Relaxed point defects in CoMg3O4 (Pm-3m)

Each is one defect in a periodic cell, named by the atoms that it adds and removes. Nearby atoms may have rearranged, and its site needn't be the most stable one. Unless it was free, the lattice is the bulk crystal's, which may come from another functional.

One O vacancy (Co12Mg36O47), relaxed in r2SCAN+U:
95
Lattice="4.2088 8.4316 4.2088 -8.4386 4.2299 -4.2158 8.4386 -12.6755 12.6614" pbc="T T T"
O -6.329 2.113 -2.103
Mg -4.22 2.114 -2.107
Mg -6.328 4.225 -2.071
O -6.333 6.339 -2.107
Co -4.212 0.004 0.004
O -2.108 0.002 0.001
O -4.222 2.115 0.002
Mg -2.102 2.097 -0.002
Co -4.22 4.221 0.004
O -2.113 4.218 -0.005
O -4.227 6.329 -0.001
Mg -2.116 6.326 -0.004
Co -4.23 8.437 -0.002
O -4.219 10.554 -0.004
O -2.11 -2.11 2.113
Mg 0 -2.113 2.112
Mg -2.102 -0.002 2.096
O 0.009 -0.001 2.106
O -2.109 2.109 2.108
Mg 0 2.107 2.106
Mg -2.113 4.218 2.104
O -0.002 4.218 2.102
Mg 2.105 4.224 2.11
O -2.116 6.328 2.105
Mg -0.004 6.329 2.105
Mg -2.119 8.433 2.109
O -0.009 8.437 2.101
O -2.112 -4.221 4.225
Co -0.007 -4.223 4.223
O 2.11 -4.225 4.221
Mg -2.122 -2.127 4.221
O -0.002 -2.111 4.222
Mg 2.108 -2.119 4.225
O -2.113 -0.005 4.218
Co -0.006 -0.006 4.222
O 2.105 -0.005 4.226
Mg -2.114 2.103 4.211
O -0.005 2.106 4.218
Mg 2.103 2.109 4.224
Co -0.004 4.218 4.213
O 2.103 4.217 4.218
O -0.008 6.323 4.213
Mg 2.111 6.339 4.214
Mg 0.001 -6.333 6.333
O 2.11 -6.333 6.329
Mg 4.219 -6.337 6.33
O -0.001 -4.224 6.334
Mg 2.108 -4.22 6.326
O 4.218 -4.227 6.33
Mg -0.007 -2.117 6.33
O 2.106 -2.116 6.33
Mg 4.218 -2.119 6.325
O -0.008 -0.006 6.333
Mg 2.103 -0.006 6.332
O 4.214 -0.009 6.326
Mg -0.01 2.105 6.329
O 2.098 2.103 6.327
Mg 4.21 2.101 6.326
O -0.019 4.213 6.329
Mg 2.092 4.214 6.339
O 4.21 4.21 6.32
Co 0.141 -8.442 8.449
Mg 2.111 -6.3 8.441
O 4.208 -6.341 8.439
O 2.108 -4.22 8.44
Co 4.219 -4.225 8.437
Mg 2.105 -2.114 8.44
O 4.217 -2.117 8.436
O 2.102 -0.005 8.44
Co 4.209 -0.009 8.431
O 6.324 -0.013 8.425
Mg 2.092 2.115 8.437
O 4.211 2.098 8.433
Mg 6.32 2.101 8.426
Mg 6.317 -8.454 10.536
Mg 4.212 -6.345 10.547
O 6.321 -6.345 10.548
O 4.214 -4.232 10.549
Mg 6.323 -4.242 10.541
Mg 4.216 -2.118 10.549
O 6.322 -2.127 10.542
O 4.221 -0.01 10.547
Mg 6.318 -0.013 10.506
O 6.329 -10.562 10.552
O 4.208 -8.453 10.55
Co 8.287 -0.021 12.647
O 8.448 -10.57 12.66
Co 8.433 -8.454 12.655
O 8.433 -6.347 12.656
O 6.32 -4.244 12.657
Co 8.434 -4.239 12.658
Mg 6.317 -2.164 12.656
O 8.419 -2.123 12.652
O 10.546 -6.348 14.764
Mg 10.55 -4.239 14.777
